Relaxed structures: Ni on GaSb(001)

The contact is strained to fit the semiconductor's face, in one or more orientations, and the learned potential PET-MAD chose the terminations. DFT then relaxed each cell, with the semiconductor's middle held.

A periodic cell with two interfaces (Ga37Ni89Sb32), relaxed in r2SCAN:
158
Lattice="4.3361 4.3361 0 -8.6722 8.6722 0 -1.061 -0.7462 36.2996" pbc="T T T"
Ga -2.168 2.168 0.766
Ga -6.504 6.504 0.766
Ga -2.168 6.504 0.766
Ga -6.504 10.84 0.766
Sb -2.168 4.336 2.3
Sb 2.168 4.336 2.3
Sb -6.504 8.672 2.3
Sb -2.168 8.672 2.3
Ga -4.336 4.336 3.833
Ga 0 4.336 3.833
Ga -8.672 8.672 3.833
Ga -4.336 8.672 3.833
Sb 0 2.168 5.366
Sb -4.336 6.504 5.366
Sb 0 6.504 5.366
Sb -4.336 10.84 5.366
Ga -6.502 10.824 6.825
Ga -2.192 2.206 6.912
Ga -6.493 6.447 6.888
Ga -2.162 6.516 6.955
Sb 2.128 4.305 8.329
Sb -6.539 8.658 8.325
Sb -2.345 4.35 8.538
Sb -2.089 8.675 8.551
Ga -0.039 0.09 9.848
Ga -0.051 4.061 9.846
Ga -4.409 8.767 9.915
Ga -4.554 4.389 10.677
Ni -2.22 4.387 11.177
Sb -5.854 6.73 11.383
Sb 1.421 6.254 11.528
Sb -4.891 10.926 11.476
Sb -2.372 6.952 11.631
Ga 0.179 1.623 11.747
Ni 0.622 3.922 12.016
Ni -4.282 8.421 12.396
Ni -4.138 5.635 12.889
Ni -0.263 7.584 12.919
Ni 2.648 4.7 13.145
Ni 2.05 2.315 13.163
Ni -1.302 2.852 13.178
Ga -0.914 5.209 13.233
Ga -6.956 8.63 13.243
Ni -3.153 10.614 13.179
Ni -2.398 6.744 14.294
Ni -5.437 7.162 14.339
Ga -1.728 9.072 14.287
Ni 0.15 1.368 14.41
Ni -2.842 4.246 14.384
Ni 1.135 6.175 14.376
Ni -5.03 9.605 14.426
Ni -4.646 11.963 14.448
Ni 0.652 3.784 14.458
Ni 2.572 4.743 15.642
Ni -0.363 7.606 15.6
Ni 2.102 2.334 15.67
Ni -1.303 2.828 15.655
Ni -0.866 5.234 15.66
Ni -4.146 5.718 15.674
Ni -3.67 8.148 15.682
Ni -6.998 8.598 15.672
Ni -3.131 10.543 15.665
Ni 0.176 1.366 16.887
Ni 0.631 3.788 16.887
Ni -2.752 4.252 16.892
Ni 1.116 6.188 16.877
Ni -2.246 6.686 16.898
Ni -5.587 7.159 16.916
Ni -1.735 9.088 16.916
Ni -5.103 9.582 16.905
Ni -4.63 11.979 16.901
Ni 2.096 2.34 18.131
Ni -1.29 2.814 18.132
Ni 2.58 4.745 18.118
Ni -0.811 5.222 18.136
Ni -0.323 7.626 18.134
Ni -4.159 5.71 18.163
Ni -3.684 8.126 18.154
Ni -7.041 8.605 18.162
Ni -3.185 10.534 18.158
Ni 0.176 1.373 19.375
Ni 0.642 3.777 19.359
Ni -2.732 4.257 19.387
Ni 1.133 6.18 19.366
Ni -2.247 6.679 19.386
Ni -5.602 7.157 19.415
Ni -1.759 9.082 19.395
Ni -5.121 9.568 19.387
Ni -4.648 11.979 19.38
Ni 2.096 2.323 20.613
Ni -1.279 2.808 20.622
Ni 2.568 4.737 20.612
Ni -0.794 5.232 20.604
Ni -0.309 7.638 20.626
Ni -3.21 10.533 20.648
Ni -4.16 5.709 20.657
Ni -3.697 8.125 20.667
Ni -7.051 8.591 20.665
Ni 0.64 3.758 21.823
Ni 1.143 6.186 21.85
Ni 0.174 1.342 21.862
Ni -2.709 4.282 21.882
Ni -2.233 6.7 21.859
Ni -5.6 7.149 21.926
Ni -1.767 9.09 21.859
Ni -5.135 9.555 21.902
Ni -4.677 11.963 21.869
Ni 2.061 2.32 23.113
Ni -1.263 2.821 23.119
Ni 2.549 4.71 23.104
Ni -0.781 5.224 23.064
Ni -0.26 7.667 23.102
Ni -3.23 10.55 23.127
Ni -4.137 5.763 23.177
Ni -7.05 8.53 23.215
Ni -3.716 8.124 23.255
Ga -6.061 4.889 24.296
Ni 1.159 6.249 24.347
Ga 0.076 1.213 24.368
Ga 0.644 3.916 24.378
Ni -2.693 4.289 24.431
Ga -2.098 6.61 24.374
Ni -4.732 11.828 24.423
Ga -5.297 9.503 24.524
Ni -5.498 7.183 24.914
Ni -1.12 2.847 25.595
Ni -0.448 7.772 25.617
Ni 2.539 4.57 25.757
Ni -3.232 8.137 26.006
Ni -7.332 8.794 26.093
Sb -7.59 6.363 26.159
Sb -3.856 5.689 26.258
Sb 1.249 2.582 26.796
Sb -3.137 2.085 26.861
Ga -5.327 8.143 27.48
Ga -9.239 8.177 27.716
Ga -1.572 7.984 27.76
Ga -1.042 3.54 27.944
Sb -5.425 5.876 29.315
Sb -5.354 10.205 29.321
Sb -1.097 5.793 29.361
Sb -1.037 1.407 29.532
Ga 1.107 1.422 30.934
Ga -3.229 5.758 30.934
Ga 1.107 5.758 30.934
Ga -3.229 10.094 30.934
Sb -3.229 3.59 32.467
Sb 1.107 3.59 32.467
Sb -7.565 7.926 32.467
Sb -3.229 7.926 32.467
Ga -1.061 3.59 34
Ga 3.275 3.59 34
Ga -5.397 7.926 34
Ga -1.061 7.926 34
Sb -1.061 1.422 35.533
Sb -5.397 5.758 35.533
Sb -1.061 5.758 35.533
Sb -5.397 10.094 35.533

A periodic cell with two interfaces (Ga32Ni95Sb30), relaxed in r2SCAN:
157
Lattice="8.6722 0 0 0 8.6722 0 1.4257 -2.6756 35.719" pbc="T T T"
Ga 2.168 2.168 0.766
Ga 6.504 2.168 0.766
Ga 2.168 6.504 0.766
Ga 6.504 6.504 0.766
Sb 2.168 0 2.3
Sb 6.504 0 2.3
Sb 2.168 4.336 2.3
Sb 6.504 4.336 2.3
Ga 4.336 0 3.833
Ga 8.672 0 3.833
Ga 4.336 4.336 3.833
Ga 8.672 4.336 3.833
Sb 4.336 2.168 5.366
Sb 8.672 2.168 5.366
Sb 4.336 6.504 5.366
Sb 8.672 6.504 5.366
Ga 6.49 2.032 6.9
Ga 2.208 2.205 6.928
Ga 6.481 6.506 6.946
Ga 2.15 6.557 6.894
Sb 6.952 4.239 8.334
Sb 2.781 0.009 8.351
Sb 2.061 4.425 8.509
Sb 5.965 -0.053 8.553
Ga 4.577 4.852 9.381
Sb 8.524 1.56 10.663
Ni 6.114 3.427 10.666
Ni 7.434 -0.721 10.762
Ni 2.172 0.269 10.764
Sb 3.686 2.349 10.783
Ni 1.434 3.568 10.848
Ni 5.698 0.897 10.907
Ga 8.065 4.834 10.919
Ni 2.909 5.523 10.92
Ga 0.931 6.932 10.877
Ga 4.169 7.58 10.947
Ni 5.954 6.012 10.965
Ni 5.842 -0.827 12.73
Ni 9.139 -0.124 12.685
Ni 3.844 0.553 12.724
Ni 1.801 1.881 12.7
Ni 8.436 3.199 12.704
Ni 1.161 5.199 12.717
Ni 7.806 6.517 12.688
Ni 2.486 7.222 12.738
Ni 7.152 1.182 12.787
Ni 5.208 2.553 12.787
Ni 3.163 3.877 12.773
Ni 6.452 4.539 12.832
Ni 4.46 5.848 12.806
Ni 7.497 -0.473 14.503
Ni 2.143 0.207 14.466
Ni 5.482 0.856 14.515
Ni 8.825 1.536 14.514
Ni 3.482 2.2 14.516
Ni 6.839 2.868 14.534
Ni 1.474 3.528 14.493
Ni 4.808 4.191 14.548
Ni 8.159 4.882 14.508
Ni 2.802 5.547 14.519
Ni 6.15 6.21 14.524
Ni 0.806 6.867 14.491
Ni 4.157 7.544 14.522
Ni 5.824 -0.801 16.291
Ni 9.158 -0.134 16.274
Ni 3.808 0.53 16.28
Ni 7.155 1.198 16.29
Ni 1.818 1.869 16.281
Ni 5.152 2.525 16.295
Ni 8.5 3.197 16.291
Ni 3.143 3.87 16.29
Ni 6.491 4.536 16.293
Ni 1.139 5.206 16.287
Ni 4.478 5.872 16.296
Ni 7.824 6.543 16.293
Ni 2.48 7.21 16.28
Ni 4.148 -1.132 18.072
Ni 7.487 -0.47 18.07
Ni 2.15 0.205 18.066
Ni 5.484 0.873 18.069
Ni 8.825 1.534 18.077
Ni 3.482 2.198 18.071
Ni 6.822 2.862 18.075
Ni 1.484 3.536 18.072
Ni 4.814 4.197 18.072
Ni 8.152 4.867 18.072
Ni 2.812 5.536 18.074
Ni 6.152 6.202 18.071
Ni 0.822 6.879 18.078
Ni 5.819 -0.784 19.831
Ni 9.161 -0.12 19.845
Ni 6.483 4.523 19.832
Ni 1.151 5.19 19.845
Ni 4.49 5.869 19.843
Ni 2.471 -1.465 19.854
Ni 3.819 0.547 19.85
Ni 7.159 1.194 19.858
Ni 1.826 1.867 19.863
Ni 5.141 2.532 19.867
Ni 8.489 3.202 19.859
Ni 3.134 3.859 19.856
Ni 7.826 6.538 19.853
Ni 4.138 -1.096 21.577
Ni 7.506 -0.474 21.63
Ni 2.143 0.196 21.646
Ni 5.506 0.852 21.635
Ni 8.836 1.562 21.63
Ni 6.834 2.851 21.637
Ni 4.787 4.177 21.603
Ni 8.143 4.856 21.606
Ni 2.827 5.534 21.611
Ni 6.167 6.224 21.577
Ni 9.48 6.86 21.622
Ni 3.467 2.204 21.688
Ni 1.485 3.537 21.673
Ni 4.494 5.972 23.251
Ni 3.782 0.484 23.44
Ni 7.277 1.184 23.445
Ni 1.778 1.893 23.422
Ni 5.195 2.426 23.382
Ga 6.343 4.5 23.396
Ga 1.212 5.191 23.423
Ni 2.474 -1.47 23.466
Ga 9.187 -0.185 23.535
Ni 7.818 6.491 23.52
Ga 5.86 -0.702 23.565
Ni 8.417 3.372 23.641
Ni 3.244 3.898 23.696
Ni 5.916 6.132 25.153
Sb 3.542 2.001 25.411
Sb 3.404 5.815 25.473
Sb 7.912 2.004 25.69
Sb 8.117 5.192 25.728
Ga 1.475 1.653 27.136
Ga 5.649 1.793 27.137
Ga 1.488 5.894 27.359
Ga 5.72 6.005 27.406
Sb 1.428 -0.506 28.747
Sb 5.752 -0.393 28.768
Sb 1.453 3.727 28.849
Sb 5.735 3.826 28.862
Ga 3.594 -0.508 30.353
Ga 7.93 -0.508 30.353
Ga 3.594 3.829 30.353
Ga 7.93 3.829 30.353
Sb 3.594 1.661 31.886
Sb 7.93 1.661 31.886
Sb 3.594 5.997 31.886
Sb 7.93 5.997 31.886
Ga 1.426 1.661 33.419
Ga 5.762 1.661 33.419
Ga 1.426 5.997 33.419
Ga 5.762 5.997 33.419
Sb 1.426 -0.508 34.952
Sb 5.762 -0.508 34.952
Sb 1.426 3.829 34.952
Sb 5.762 3.829 34.952

A periodic cell with two interfaces (Ga33Ni98Sb28), relaxed in r2SCAN:
159
Lattice="8.6722 0 0 0 8.6722 0 -3.6594 -2.2889 35.2632" pbc="T T T"
Ga 2.168 2.168 0.766
Ga 6.504 2.168 0.766
Ga 2.168 6.504 0.766
Ga 6.504 6.504 0.766
Sb 2.168 0 2.3
Sb 6.504 0 2.3
Sb 2.168 4.336 2.3
Sb 6.504 4.336 2.3
Ga 0 0 3.833
Ga 4.336 0 3.833
Ga 0 4.336 3.833
Ga 4.336 4.336 3.833
Sb 0 2.168 5.366
Sb 4.336 2.168 5.366
Sb 0 6.504 5.366
Sb 4.336 6.504 5.366
Ga 6.499 2.205 6.885
Ga 6.52 6.445 6.898
Ga 2.16 2.18 6.99
Ga 2.163 6.499 6.964
Sb 6.991 0.019 8.321
Sb 1.718 -0.028 8.567
Sb 6.353 4.317 8.553
Sb 2.27 4.386 8.618
Ga 4.543 6.87 8.889
Ni -0.163 0.25 10.347
Ga 4.354 1.385 10.627
Ni 6.135 -0.329 10.662
Ga 0.53 2.548 10.71
Ni 5.086 3.65 10.654
Ni 7.425 4.234 10.747
Ni 1.035 4.858 10.733
Ni 3.352 5.442 10.716
Ga -0.723 6.584 10.717
Ga 6.79 1.934 10.799
Ni 2.781 3.161 10.812
Ni 5.651 5.973 10.827
Ni 1.567 7.159 10.785
Ni 2.133 0.798 10.855
Ni 3.842 7.77 10.869
Ni -1.153 -0.764 12.77
Ni 1.149 -0.21 12.812
Ni 5.789 0.944 12.833
Ni -0.539 1.513 12.795
Ni 4.073 2.7 12.813
Ni 6.373 3.279 12.834
Ni 0.023 3.854 12.825
Ni 2.333 4.437 12.835
Ni 4.638 4.993 12.802
Ni 6.954 5.579 12.844
Ni 0.597 6.159 12.807
Ni 2.896 6.725 12.82
Ni 5.211 7.315 12.805
Ni 3.477 0.386 12.881
Ni 1.769 2.116 12.858
Ni 5.388 2.276 14.846
Ni -0.975 2.852 14.835
Ni 4.226 6.325 14.841
Ni 6.536 6.915 14.833
Ni 0.163 7.487 14.84
Ni 2.483 -0.618 14.855
Ni 4.808 -0.041 14.864
Ni 7.117 0.546 14.857
Ni 0.763 1.117 14.852
Ni 3.084 1.701 14.874
Ni 1.337 3.437 14.866
Ni 3.648 4.014 14.855
Ni 5.955 4.593 14.862
Ni -0.404 5.175 14.852
Ni 1.909 5.747 14.856
Ni 3.809 -1.024 16.878
Ni 6.13 -0.447 16.889
Ni -0.238 0.134 16.892
Ni 2.077 0.713 16.883
Ni 4.397 1.29 16.885
Ni 6.707 1.869 16.887
Ni 0.344 2.444 16.877
Ni 2.66 3.026 16.892
Ni 4.976 3.6 16.892
Ni -1.385 4.174 16.885
Ni 0.92 4.758 16.893
Ni 3.234 5.332 16.88
Ni 5.55 5.914 16.871
Ni -0.814 6.49 16.879
Ni 1.492 7.07 16.876
Ni -1.221 -0.864 18.929
Ni 1.086 -0.276 18.908
Ni 3.399 0.304 18.904
Ni 5.715 0.876 18.911
Ni -0.639 1.462 18.927
Ni 1.675 2.036 18.908
Ni 3.983 2.617 18.922
Ni 6.301 3.189 18.945
Ni -0.064 3.769 18.929
Ni 2.249 4.344 18.936
Ni 4.561 4.929 18.925
Ni -1.801 5.499 18.905
Ni 0.509 6.074 18.914
Ni 2.826 6.661 18.898
Ni 5.135 7.24 18.901
Ni 2.419 -0.678 20.92
Ni -1.625 0.464 20.94
Ni 0.693 1.06 20.948
Ni 3.003 1.633 20.943
Ni 5.322 2.199 20.949
Ni 1.841 5.683 20.923
Ni 4.162 6.254 20.947
Ni 6.454 6.826 20.931
Ni 0.116 -1.261 20.954
Ni 4.72 -0.102 20.95
Ni -1.045 2.797 21.003
Ni 1.272 3.355 20.962
Ni 3.587 3.944 20.976
Ni 5.908 4.519 20.979
Ni -0.487 5.101 20.969
Ni 3.721 -1.091 22.976
Ni 2.024 0.624 22.96
Ni 4.322 1.226 22.974
Ni -2.023 1.723 22.987
Ni 0.278 2.378 23.032
Ni 2.595 2.938 23.044
Ni 4.939 3.511 22.958
Ga 0.84 4.687 23.038
Ni 3.153 5.267 22.994
Ni 5.462 5.831 23.006
Ni -0.911 6.505 22.992
Ni 1.449 6.993 22.976
Ga 5.974 -0.522 23.134
Ga -0.227 0.066 23.127
Ni -1.446 4.126 23.229
Ga 3.75 4.042 24.914
Sb 2.751 1.488 25.197
Sb -1.471 2.563 25.235
Sb 2.858 6.663 25.212
Sb -1.549 5.771 25.258
Ga 4.985 2.144 26.741
Ga 0.661 2.031 26.819
Ga 0.648 6.319 26.769
Ga 5.019 6.425 26.834
Sb 0.634 -0.168 28.333
Sb 5.045 -0.044 28.337
Sb 0.709 4.193 28.371
Sb 4.993 4.253 28.396
Ga -1.491 -0.121 29.898
Ga 2.845 -0.121 29.898
Ga -1.491 4.215 29.898
Ga 2.845 4.215 29.898
Sb -1.491 2.047 31.431
Sb 2.845 2.047 31.431
Sb -1.491 6.383 31.431
Sb 2.845 6.383 31.431
Ga 0.677 2.047 32.964
Ga 5.013 2.047 32.964
Ga 0.677 6.383 32.964
Ga 5.013 6.383 32.964
Sb 0.677 -0.121 34.497
Sb 5.013 -0.121 34.497
Sb 0.677 4.215 34.497
Sb 5.013 4.215 34.497

A periodic cell with two interfaces (Ga47Ni121Sb40), relaxed in r2SCAN:
208
Lattice="4.3361 8.6722 0 -8.6722 4.3361 0 -1.8682 2.7739 38.7759" pbc="T T T"
Ga -2.168 2.168 0.766
Ga -6.504 6.504 0.766
Ga -2.168 6.504 0.766
Ga 2.168 6.504 0.766
Ga -2.168 10.84 0.766
Sb -6.504 4.336 2.3
Sb -2.168 4.336 2.3
Sb -6.504 8.672 2.3
Sb -2.168 8.672 2.3
Sb 2.168 8.672 2.3
Ga -4.336 4.336 3.833
Ga 0 4.336 3.833
Ga -4.336 8.672 3.833
Ga 0 8.672 3.833
Ga -4.336 13.008 3.833
Sb 0 2.168 5.366
Sb -4.336 6.504 5.366
Sb 0 6.504 5.366
Sb -4.336 10.84 5.366
Sb 0 10.84 5.366
Ga 2.173 6.501 6.826
Ga -2.153 2.239 6.941
Ga -2.217 6.533 6.937
Ga -6.513 6.551 6.896
Ga -2.139 10.728 6.879
Sb -6.337 4.274 8.309
Sb 2.075 8.64 8.384
Sb -6.523 8.749 8.413
Sb -2.163 4.394 8.544
Sb -2.151 8.656 8.566
Ga 0.032 5.332 9.772
Ga -4.397 9.462 9.865
Sb -4.258 12.27 9.882
Ga 0.05 7.87 10.002
Ga -4.304 4.17 10.128
Sb -5.342 6.298 11.714
Sb 0.314 4.095 12.178
Ga -5.02 9.11 12.233
Sb -2.098 10.239 12.179
Ga -0.989 1.518 12.321
Ga -3.11 2.789 12.279
Ni -5.187 3.787 12.262
Ga -7.468 4.599 12.282
Ga 0.365 8.722 12.297
Sb -2.417 6.465 13.664
Ni -1.421 3.295 14.032
Ni -7.872 6.564 13.965
Ni -4.665 7.503 14
Ni -6.703 8.789 13.986
Ga -5.737 10.969 14.023
Ni -3.602 4.322 14.116
Ni -5.774 5.371 14.091
Ni -1.386 8.662 14.088
Ni -3.639 9.727 14.108
Ni 1.8 9.716 14.052
Ni -0.333 10.813 14.092
Ni -2.524 11.886 14.124
Ni -4.657 13.054 14.124
Ni -0.248 5.437 14.153
Ni 0.775 7.561 14.231
Ni -0.86 1.662 15.839
Ni -3.028 2.706 15.839
Ni 0.254 3.792 15.836
Ni -6.274 7.047 15.813
Ni -5.218 3.776 15.865
Ni -7.375 4.905 15.851
Ni -1.945 4.876 15.872
Ni -4.123 5.948 15.866
Ni 1.33 5.949 15.913
Ni -0.862 7.043 15.898
Ni -3.046 8.105 15.856
Ni 2.401 8.16 15.908
Ni -5.199 9.191 15.878
Ni 0.209 9.219 15.89
Ni -1.967 10.272 15.876
Ni -4.11 11.391 15.883
Ni -1.395 3.252 17.62
Ni -3.576 4.321 17.611
Ni -5.748 5.419 17.614
Ni -0.318 5.409 17.626
Ni -7.904 6.517 17.611
Ni -2.5 6.496 17.621
Ni -4.66 7.574 17.625
Ni 0.772 7.591 17.64
Ni -6.819 8.657 17.63
Ni -1.414 8.67 17.632
Ni -3.574 9.751 17.631
Ni 1.846 9.781 17.622
Ni -5.73 10.838 17.631
Ni -0.328 10.836 17.622
Ni -2.485 11.928 17.622
Ni -4.651 13.028 17.619
Ni -0.858 1.632 19.384
Ni -3.032 2.711 19.391
Ni -5.201 3.793 19.388
Ni 0.227 3.794 19.399
Ni -7.365 4.879 19.39
Ni -1.946 4.875 19.376
Ni -4.12 5.956 19.393
Ni 1.308 5.963 19.401
Ni -6.283 7.041 19.394
Ni -0.865 7.043 19.388
Ni -3.029 8.124 19.386
Ni 2.395 8.131 19.383
Ni -5.198 9.215 19.385
Ni 0.222 9.214 19.387
Ni -1.949 10.302 19.395
Ni -4.112 11.385 19.396
Ni -1.405 3.251 21.162
Ni -3.571 4.332 21.158
Ni -5.737 5.418 21.169
Ni -0.319 5.424 21.16
Ni -7.908 6.501 21.167
Ni -2.491 6.503 21.162
Ni -4.657 7.592 21.162
Ni 0.763 7.592 21.16
Ni -6.826 8.674 21.166
Ni -1.406 8.671 21.162
Ni -3.569 9.755 21.168
Ni 1.851 9.753 21.161
Ni -5.739 10.843 21.179
Ni -0.317 10.835 21.167
Ni -2.489 11.924 21.177
Ni -4.658 13.01 21.162
Ni -3.025 2.699 22.922
Ni -5.196 3.778 22.937
Ni -7.348 4.879 22.923
Ni -1.936 4.886 22.908
Ni -9.53 5.957 22.926
Ni -4.106 5.961 22.917
Ni -0.863 7.041 22.927
Ni -6.287 7.059 22.927
Ni -8.461 8.144 22.922
Ni -3.035 8.139 22.928
Ni -5.212 9.21 22.919
Ni 0.22 9.201 22.94
Ni -7.368 10.308 22.944
Ni -1.931 10.292 22.932
Ni -4.116 11.38 22.942
Ni -6.303 12.473 22.934
Ni -3.542 4.339 24.642
Ni -1.402 3.245 24.668
Ni -5.713 5.432 24.682
Ni -0.318 5.415 24.702
Ni -7.906 6.527 24.656
Ni -2.503 6.52 24.676
Ni -4.666 7.589 24.674
Ni 0.736 7.61 24.734
Ni -6.85 8.68 24.719
Ni -1.412 8.658 24.703
Ni -3.583 9.768 24.671
Ni 1.84 9.763 24.719
Ni -5.757 10.847 24.695
Ni -0.301 10.796 24.738
Ni -2.443 11.906 24.732
Ni -4.643 12.996 24.655
Ni -0.94 7.06 26.441
Ga -3.071 13.598 26.414
Ni -2.967 2.754 26.489
Ga -5.057 3.851 26.497
Ni -4.04 5.927 26.499
Ni -6.253 7.054 26.476
Ni -8.501 8.06 26.537
Ni -3.125 8.134 26.505
Ga -5.189 9.286 26.503
Ga -1.972 10.143 26.529
Ga -6.23 12.459 26.485
Ni -5.219 14.616 26.45
Ga -1.903 4.882 26.565
Ni -7.426 10.313 26.589
Ni -4.049 11.394 26.557
Ni 0.268 9.185 26.817
Ga -7.078 8.755 28.3
Sb -4.008 7.127 28.638
Sb 0.329 7.349 28.639
Sb -8.595 6.384 28.748
Sb 0.282 10.925 28.708
Sb -4.047 11.928 28.951
Ga -6.21 7.136 30.223
Ga -1.857 7.089 30.256
Ga -1.841 11.429 30.33
Ga -1.969 2.697 30.368
Ga -6.252 11.499 30.366
Sb -1.869 4.925 31.834
Sb -6.168 4.963 31.846
Sb -1.871 9.245 31.862
Sb -6.216 9.281 31.864
Sb -6.226 13.604 31.959
Ga -4.036 4.942 33.41
Ga -8.372 9.278 33.41
Ga -4.036 9.278 33.41
Ga 0.3 9.278 33.41
Ga -4.036 13.614 33.41
Sb -8.372 7.11 34.943
Sb -4.036 7.11 34.943
Sb 0.3 7.11 34.943
Sb -4.036 11.446 34.943
Sb 0.3 11.446 34.943
Ga -1.868 2.774 36.476
Ga -6.204 7.11 36.476
Ga -1.868 7.11 36.476
Ga -6.204 11.446 36.476
Ga -1.868 11.446 36.476
Sb -6.204 4.942 38.009
Sb -1.868 4.942 38.009
Sb -6.204 9.278 38.009
Sb -1.868 9.278 38.009
Sb -6.204 13.614 38.009
